Relaxed structures from a DFT study of randomly placed O atoms on C sites in WC (P-6m2); 5.9 per 100 lattice sites, or 12% of the C sites

They can include metastable forms, forms that only their symmetry keeps from distorting, and reference structures, such as a clean host or a free molecule. Many lattices were held, and may come from another functional. Learned potentials proposed many of the starting structures, and made any amorphous part.

A periodic cell (90 C, 12 O and 102 W atoms), relaxed in PBEsol with the lattice free:
204
Lattice="8.6926 -0.0003 -8.5057 5.7926 10.033 5.6683 7.2372 -7.5205 8.4987" pbc="T T T"
W 8.679 0.006 -5.705
W 10.146 2.495 -5.676
C 7.255 -0.817 -4.258
C 8.692 1.663 -4.253
C 10.146 4.169 -4.25
O 11.587 -3.289 -4.21
O 10.193 -0.859 -4.222
C 11.62 1.642 -4.25
W 10.137 2.506 -2.861
W 13.025 7.529 -2.859
W 10.111 -2.536 -2.792
W 13.039 -2.506 -2.772
W 5.798 0.004 -2.845
W 8.673 0.025 -2.832
W 11.615 0.012 -2.826
W 7.245 2.506 -2.843
W 13.084 2.479 -2.842
W 8.694 5.012 -2.842
W 11.582 5.018 -2.823
C 8.707 -3.319 -1.418
C 11.573 -3.349 -1.416
C 14.466 -3.341 -1.426
C 4.339 -0.833 -1.425
C 7.26 -0.817 -1.422
O 10.137 -0.811 -1.389
C 13.03 -0.813 -1.415
C 5.802 1.669 -1.417
C 8.7 1.667 -1.417
O 11.579 1.661 -1.386
C 14.487 1.672 -1.424
C 7.242 4.178 -1.41
C 10.151 4.181 -1.421
C 13.06 4.172 -1.44
C 11.599 6.691 -1.424
O 14.489 6.686 -1.418
C 13.03 9.199 -1.423
W 15.969 7.533 -0.066
W 15.906 -7.515 0.002
W 11.579 -5.021 0.011
W 14.47 -5.016 -0.002
W 7.274 -2.484 -0.023
W 10.141 -2.524 0.042
W 13.025 -2.504 0.014
W 15.922 -2.508 0
W 2.915 0.005 0.001
W 5.8 0 -0.011
W 8.68 0.017 0.031
W 14.484 0.006 0.01
W 4.354 2.505 -0.012
W 7.245 2.491 -0.032
W 10.123 2.523 0.023
W 13.059 2.524 0.024
W 15.94 2.517 0.003
W 8.709 5.026 -0.036
W 11.601 5.019 -0.011
W 14.496 5.008 0.017
W 10.142 7.526 -0.012
W 13.029 7.546 0.018
W 11.604 -0.007 0.064
C 13.026 -5.853 1.414
C 15.914 -5.853 1.407
O 5.799 -3.331 1.405
C 8.681 -3.338 1.418
C 11.575 -3.35 1.418
C 14.472 -3.341 1.414
C 17.371 -3.345 1.415
C 1.434 -0.842 1.398
C 4.367 -0.839 1.409
C 7.247 -0.826 1.416
C 10.14 -0.838 1.412
C 13.032 -0.831 1.415
C 15.924 -0.836 1.415
C 2.912 1.66 1.411
C 5.811 1.671 1.42
C 8.682 1.682 1.416
C 11.592 1.674 1.413
C 14.49 1.688 1.414
C 17.377 1.666 1.41
C 4.354 4.18 1.426
O 7.243 4.191 1.404
C 10.133 4.192 1.424
C 13.057 4.191 1.409
C 15.935 4.197 1.411
C 8.678 6.679 1.412
C 11.605 6.705 1.41
C 14.531 6.711 1.397
C 10.14 9.203 1.418
W 13.027 -7.518 2.826
W 8.676 -5.012 2.835
W 11.578 -5.016 2.835
W 14.474 -5.013 2.828
W 4.314 -2.513 2.785
W 10.132 -2.508 2.844
W 13.028 -2.508 2.84
W 15.925 -2.51 2.829
W 2.899 0.012 2.758
W 5.813 0.007 2.81
W 8.69 0.005 2.842
W 11.584 0.002 2.845
W 14.479 0.005 2.839
W 17.372 -0.003 2.831
W 4.358 2.484 2.804
W 7.249 2.501 2.848
W 10.14 2.497 2.814
W 13.034 2.516 2.835
W 15.93 2.51 2.84
W 18.816 2.505 2.833
W 5.791 5.048 2.825
W 11.613 5.039 2.797
W 14.496 5.034 2.831
W 8.69 5.055 2.815
W 7.235 7.504 2.796
W 10.142 7.526 2.817
W 13.057 7.544 2.826
W 7.255 -2.491 2.859
W 17.376 5.001 2.869
C 13.03 -5.846 4.246
C 5.761 -3.324 4.235
C 8.677 -3.336 4.248
C 7.233 -0.828 4.25
C 10.131 -0.835 4.25
C 15.924 -0.837 4.25
C 5.805 1.672 4.243
C 8.697 1.673 4.247
C 11.571 1.676 4.247
C 14.473 1.677 4.25
C 17.37 1.67 4.248
C 20.269 1.67 4.247
O 4.347 4.176 4.228
C 7.239 4.188 4.235
O 10.149 4.187 4.246
C 13.03 4.193 4.248
C 15.928 4.179 4.248
C 18.811 4.174 4.246
C 8.693 6.699 4.236
O 7.239 9.196 4.227
C 10.131 -5.849 4.251
C 11.579 -3.344 4.252
C 14.479 -3.344 4.251
O 4.299 -0.854 4.263
C 13.027 -0.834 4.251
C 18.824 -0.843 4.251
C 5.797 6.681 4.258
C 11.609 6.694 4.253
W 10.145 -7.511 5.632
W 11.649 5.014 5.63
W 10.125 7.529 5.626
W 5.772 -5.012 5.67
W 8.675 -5.016 5.666
W 11.58 -5.014 5.66
W 7.228 -2.504 5.672
W 10.128 -2.509 5.669
W 13.027 -2.507 5.662
W 5.807 0.013 5.698
W 8.689 0 5.672
W 11.576 -0.001 5.667
W 14.474 0 5.662
W 17.377 0 5.66
W 7.251 2.517 5.666
W 10.141 2.469 5.669
W 13.019 2.515 5.667
W 15.92 2.508 5.669
W 18.816 2.508 5.664
W 5.837 4.997 5.663
W 8.656 5.039 5.652
W 14.478 5.024 5.672
W 7.282 7.504 5.651
O 10.151 4.189 7.035
C 7.225 -5.86 7.079
C 10.131 -5.858 7.081
C 8.676 -3.345 7.083
C 11.575 -3.341 7.086
C 7.238 -0.827 7.085
C 10.129 -0.839 7.086
C 13.017 -0.837 7.085
C 15.934 -0.834 7.084
C 8.696 1.676 7.08
C 11.562 1.67 7.082
C 14.463 1.677 7.085
C 17.369 1.675 7.081
C 7.258 4.197 7.079
C 13.01 4.207 7.081
C 15.916 4.184 7.085
C 8.688 6.65 7.071
W 8.68 -5.021 8.492
W 10.128 -2.511 8.495
W 13.014 -2.501 8.467
W 8.682 -0.002 8.504
W 11.575 -0.007 8.496
W 14.473 0.001 8.487
W 10.126 2.489 8.527
W 13.012 2.513 8.498
W 15.919 2.512 8.494
W 8.653 5.005 8.515
W 11.583 5.017 8.547
C 13.038 -0.852 9.917
C 10.123 -0.841 9.922
C 11.562 1.666 9.918
C 14.465 1.677 9.923
C 10.116 4.182 9.904
C 13.003 4.188 9.911
W 10.114 -2.503 11.306
W 11.579 -0.007 11.332
W 12.999 2.52 11.306

A periodic cell (90 C, 12 O and 102 W atoms), relaxed in PBEsol with the lattice free:
204
Lattice="-5.7889 10.0343 -2.8302 -5.7931 -0.0023 11.3213 10.1381 7.5297 5.6591" pbc="T T T"
C -4.351 9.2 -1.411
W -4.352 7.516 -0.051
W -1.446 2.502 0
W -2.892 4.995 -0.025
W -1.454 7.551 -0.004
W -5.803 10.05 -0.024
W -2.88 10.039 -0.03
W -1.443 12.522 0.015
C -0.005 1.67 1.416
C -1.451 4.175 1.413
C 1.443 4.176 1.416
O -2.908 6.694 1.4
C -0.013 6.698 1.412
C -7.216 9.205 1.415
O -4.338 9.184 1.406
C -1.481 9.176 1.413
C 1.459 9.2 1.416
C -2.884 11.681 1.425
C 0.005 11.691 1.421
C 1.46 14.223 1.416
W -1.449 2.504 2.83
W 1.453 2.507 2.828
W -0.01 5.003 2.808
W 2.872 5.033 2.847
W 1.459 7.538 2.809
W -1.449 7.557 2.836
W -8.681 10.033 2.83
W -5.795 10.048 2.85
W -2.863 10.004 2.831
W -0.004 10.034 2.834
W 2.896 10.041 2.831
W -1.421 12.537 2.777
W 1.451 12.533 2.812
W 4.352 12.552 2.828
W 2.922 15.073 2.81
W -2.894 4.996 2.852
W -4.352 7.522 2.879
W 4.324 7.54 2.852
C -2.892 1.666 4.246
C 0.005 1.67 4.249
C -4.337 4.174 4.243
C -1.448 4.177 4.242
C 1.426 4.193 4.245
C 4.347 4.183 4.243
C -5.775 6.699 4.245
C -2.888 6.686 4.235
O -0.007 6.692 4.243
C 2.869 6.698 4.243
C 5.792 6.7 4.239
C -7.228 9.208 4.245
C -4.332 9.206 4.236
C -1.432 9.199 4.248
C 4.332 9.196 4.244
C 7.244 9.192 4.237
C -5.783 11.709 4.245
C 2.898 11.728 4.249
C 5.804 11.695 4.242
O -1.452 14.209 4.238
O 1.449 14.225 4.241
C 4.345 14.232 4.243
C 2.904 16.725 4.244
C 1.442 9.19 4.251
O -2.886 11.721 4.253
C -0.005 11.732 4.26
W 1.439 2.512 5.641
W 2.872 5.027 5.638
W 5.794 5.043 5.612
W -7.217 7.539 5.636
W 0.003 10.02 5.645
W -4.341 2.504 5.659
W -1.446 2.506 5.661
W -5.79 5.017 5.661
W -2.894 5.018 5.662
W -0.005 4.996 5.683
W -4.34 7.529 5.663
W -1.465 7.535 5.687
W 1.457 7.539 5.683
W 4.339 7.522 5.666
W 7.243 7.524 5.664
W -8.683 10.031 5.658
W -5.78 10.037 5.66
W -2.887 10.02 5.686
W 2.893 10.039 5.663
W 5.794 10.031 5.662
W 1.483 12.534 5.665
W -4.353 12.552 5.684
W -1.457 12.56 5.693
W 4.353 12.554 5.66
W 0.006 15.068 5.708
W 2.928 15.074 5.685
C -2.893 1.669 7.077
C -4.347 4.174 7.079
C -1.447 4.175 7.076
C 1.454 4.168 7.071
C -5.8 6.693 7.083
C -2.898 6.702 7.075
C -0.005 6.686 7.068
C 2.893 6.684 7.073
C 5.794 6.663 7.072
C -10.129 9.193 7.073
C -7.24 9.187 7.077
C -4.326 9.195 7.074
C -1.448 9.197 7.071
C 1.446 9.199 7.076
C 4.347 9.194 7.075
C 7.242 9.192 7.071
C -5.789 11.705 7.077
C -2.878 11.706 7.068
O 0.003 11.703 7.093
C 2.893 11.709 7.075
C 5.804 11.715 7.072
C -1.444 14.214 7.071
C 1.464 14.221 7.068
C 4.376 14.237 7.072
W -4.34 2.508 8.487
W -1.448 2.507 8.489
W -5.796 4.999 8.466
W -2.901 5.022 8.488
W -0.004 5.017 8.486
W 2.876 5.029 8.511
W -4.331 7.539 8.47
W -1.453 7.527 8.491
W 1.445 7.526 8.488
W 4.347 7.52 8.488
W 7.246 7.524 8.489
W -7.239 7.554 8.484
W -8.68 10.027 8.484
W -5.782 10.033 8.489
W -2.89 10.039 8.497
W 0.001 10.01 8.515
W 2.9 10.033 8.49
W 5.796 10.034 8.489
W -7.236 12.521 8.466
W -4.345 12.551 8.497
W -1.459 12.555 8.522
W 1.471 12.556 8.516
W 4.355 12.55 8.491
W -2.9 15.039 8.474
W 0.004 15.054 8.494
W 2.913 15.063 8.492
C -5.78 1.667 9.904
C -2.893 1.664 9.911
C -7.241 4.167 9.903
C -4.358 4.193 9.909
C -1.451 4.178 9.918
C 1.435 4.185 9.909
C -8.684 6.683 9.9
O -5.793 6.695 9.901
C -2.917 6.7 9.909
C -0.003 6.697 9.913
C 2.893 6.691 9.911
C 5.801 6.692 9.9
C -7.215 9.189 9.906
C -4.34 9.194 9.907
C -1.452 9.191 9.905
C 1.445 9.187 9.907
C 4.354 9.194 9.906
C -8.669 11.702 9.911
C -5.794 11.712 9.908
C -2.9 11.717 9.904
C 0.006 11.698 9.899
C 2.903 11.706 9.904
C -4.359 14.242 9.909
C -1.464 14.23 9.904
C 1.463 14.22 9.91
C -0.009 16.73 9.905
W -5.79 0.001 11.319
W -4.34 2.509 11.319
W -5.8 4.999 11.341
W -2.92 5.032 11.297
W 0.008 5.017 11.272
W -4.33 7.538 11.342
W -1.468 7.535 11.3
W 1.448 7.542 11.274
W 4.362 7.537 11.299
W -5.79 10.026 11.317
W -2.894 10.038 11.324
W 0.001 10.027 11.324
W 2.9 10.027 11.32
W -1.445 12.549 11.325
W 1.454 12.524 11.299
W -4.346 12.551 11.32
W -2.896 15.044 11.34
W -0.013 15.067 11.297
O -1.45 4.193 12.738
C -2.886 6.695 12.738
O 0.001 6.684 12.732
O 2.886 6.694 12.731
C -1.45 9.188 12.736
C 1.45 9.169 12.734
C 4.348 9.188 12.733
C -2.901 11.705 12.74
C 0.009 11.706 12.731
C 2.897 11.699 12.735
C -1.44 14.225 12.734
O 1.446 14.221 12.73
W 2.901 10.026 14.148
W 0.014 5.014 14.194
W 1.452 7.546 14.196
W 4.367 7.54 14.17
W 0 10.026 14.151
W 1.453 12.524 14.165
W -0.012 15.066 14.166
C 2.909 6.7 15.558

A periodic cell (90 C, 12 O and 102 W atoms), relaxed in PBEsol with the lattice free:
204
Lattice="-7.2406 7.5224 5.6592 -10.141 -7.5268 -2.8291 1.4464 -7.5251 11.3199" pbc="T T T"
C -10.145 -5.845 -1.409
C -7.232 -5.839 -1.401
W -10.142 -7.534 0.005
W -11.559 -5.043 0.008
W -8.713 -5.004 -0.018
W -5.761 -5.029 -0.002
W -7.262 -2.501 0.021
W -4.332 -2.5 0.021
C -8.684 -8.365 1.416
C -10.147 -5.865 1.414
O -7.248 -5.851 1.425
C -11.585 -3.367 1.405
C -8.695 -3.351 1.413
C -14.49 -3.342 1.411
C -5.803 -3.345 1.407
C -2.909 -3.332 1.419
C -10.13 -0.854 1.424
C -1.454 -0.851 1.422
C -7.25 -0.838 1.415
C -4.343 -0.843 1.415
W -10.143 -7.536 2.831
W -13.03 -2.513 2.831
W -10.143 -2.534 2.813
W -7.251 -2.51 2.833
W -4.369 -2.498 2.814
W -1.449 -2.494 2.788
W -14.48 0.002 2.828
W -11.603 0.002 2.808
W -8.677 -0.015 2.781
W -5.8 0.006 2.831
W -2.899 -0.029 2.813
W -7.225 2.503 2.778
W -4.359 2.524 2.811
W -8.671 -10.023 2.852
W -7.244 -7.539 2.85
W -11.576 -5.014 2.857
W -8.715 -5.011 2.858
W -5.782 -5.001 2.856
C -10.133 -10.87 4.246
C -11.6 -8.373 4.241
C -8.677 -8.366 4.245
C -5.798 -8.355 4.244
C -13.045 -5.854 4.232
C -10.143 -5.854 4.241
C -7.246 -5.849 4.235
C -4.343 -5.842 4.245
C -14.48 -3.334 4.243
C -11.574 -3.346 4.244
C -8.706 -3.344 4.245
C -5.787 -3.336 4.243
C -1.457 -0.858 4.246
C -15.914 -0.838 4.247
C -13.03 -0.84 4.248
O -10.14 -0.829 4.247
C -7.265 -0.826 4.244
C -4.35 -0.837 4.243
C -11.576 1.674 4.247
O -8.686 1.674 4.244
C -5.805 1.692 4.243
C -10.136 4.163 4.241
O -7.247 4.176 4.244
O -2.888 -3.35 4.251
O -0.007 -3.34 4.252
O -2.901 1.669 4.25
W -8.673 -10.025 5.636
W -4.365 -7.513 5.64
W -15.911 -2.498 5.642
W -14.48 -0.017 5.64
W -10.141 -7.538 5.663
W -7.242 -7.524 5.66
W -14.491 -5.013 5.666
W -11.59 -5.024 5.664
W -8.695 -5.024 5.663
W -5.795 -5.014 5.662
W -2.896 -5.037 5.685
W -13.032 -2.507 5.662
W -10.142 -2.533 5.683
W -7.252 -2.509 5.659
W -4.368 -2.496 5.682
W -1.45 -2.495 5.709
W -11.608 0.01 5.681
W -8.679 -0.019 5.706
W -5.802 0.007 5.657
W -2.905 -0.026 5.68
W -10.154 2.512 5.68
W -7.226 2.504 5.703
W -4.369 2.526 5.682
W -8.706 5.018 5.68
W -5.772 5.029 5.679
C -8.699 -13.38 7.081
O -10.139 -10.873 7.075
C -7.246 -10.852 7.08
C -11.597 -8.376 7.073
C -8.684 -8.374 7.074
C -5.789 -8.356 7.078
O -2.901 -8.362 7.073
C -13.041 -5.856 7.073
C -10.138 -5.873 7.077
C -7.245 -5.861 7.076
C -4.339 -5.864 7.073
C -1.445 -5.881 7.077
C -8.698 -3.358 7.083
C -14.488 -3.338 7.076
C -11.59 -3.349 7.076
C -5.802 -3.334 7.074
C -2.908 -3.338 7.069
C -13.043 -0.825 7.075
C -10.146 -0.848 7.07
C -7.242 -0.837 7.073
C -4.356 -0.839 7.068
C -11.601 1.671 7.075
C -8.684 1.654 7.07
C -5.804 1.679 7.07
C -7.228 4.189 7.077
W -10.142 -12.582 8.492
W -7.246 -12.533 8.489
W -11.621 -10.016 8.486
W -8.66 -10.015 8.489
W -5.81 -10.018 8.468
W -13.04 -7.527 8.49
W -10.14 -7.542 8.489
W -7.243 -7.529 8.489
W -4.359 -7.519 8.511
W -1.432 -7.524 8.514
W -14.489 -5.016 8.489
W -11.588 -5.026 8.49
W -8.695 -5.046 8.466
W -5.797 -5.016 8.491
W -2.891 -5.021 8.493
W 0.003 -5.039 8.468
W -13.03 -2.507 8.489
W -10.155 -2.508 8.469
W -7.234 -2.504 8.468
W -4.354 -2.506 8.492
W -1.466 -2.504 8.468
W -11.59 0.001 8.493
W -8.693 -0.007 8.493
W -5.798 0.002 8.493
W -2.904 -0.001 8.493
W -10.138 2.488 8.475
W -7.245 2.493 8.473
O -10.134 -10.868 9.882
C -7.244 -10.857 9.906
O -4.341 -10.87 9.896
C -11.594 -8.376 9.902
C -8.685 -8.377 9.905
C -5.794 -8.365 9.905
C -2.895 -8.374 9.897
C -13.042 -5.854 9.907
C -10.133 -5.864 9.906
C -7.25 -5.855 9.907
C -4.348 -5.854 9.903
C -1.429 -5.862 9.906
C -11.573 -3.355 9.907
O -8.694 -3.357 9.9
C -14.47 -3.334 9.907
C -5.806 -3.338 9.905
C -2.895 -3.337 9.904
C -10.142 -0.849 9.911
C -7.245 -0.841 9.906
C -4.351 -0.832 9.902
C -8.686 1.681 9.907
C -5.801 1.677 9.903
W -11.602 -10.031 11.342
W -8.676 -10.03 11.343
W -13.039 -7.527 11.319
W -10.139 -7.538 11.315
W -7.243 -7.528 11.315
W -4.346 -7.526 11.316
W -1.448 -7.529 11.32
W -14.487 -5.014 11.318
W -11.587 -5.02 11.315
W -8.695 -5.043 11.33
W -5.799 -5.013 11.312
W -2.889 -5.013 11.318
W -13.027 -2.505 11.318
W -10.172 -2.527 11.314
W -7.232 -2.502 11.333
W -4.346 -2.504 11.315
W -8.677 -0.002 11.299
W -5.797 -0.003 11.318
W -7.242 2.486 11.342
C -14.486 -8.373 12.739
C -11.593 -8.363 12.733
C -13.033 -5.856 12.74
C -10.147 -5.867 12.737
C -7.24 -5.864 12.74
C -1.438 -5.857 12.745
C -4.348 -5.842 12.741
C -11.583 -3.332 12.742
C -8.705 -3.336 12.727
C -5.785 -3.334 12.739
C -2.892 -3.33 12.735
C -7.249 -0.843 12.732
C -4.341 -0.835 12.737
C -5.798 1.658 12.736
W -11.588 -5.036 14.125
W -8.707 -5.014 14.124
W -7.264 -2.503 14.126
W -4.327 -2.494 14.128
W -5.793 -0.008 14.149
W -10.11 -2.53 14.152
C -7.235 -0.849 15.565
W -5.792 -0.005 16.975
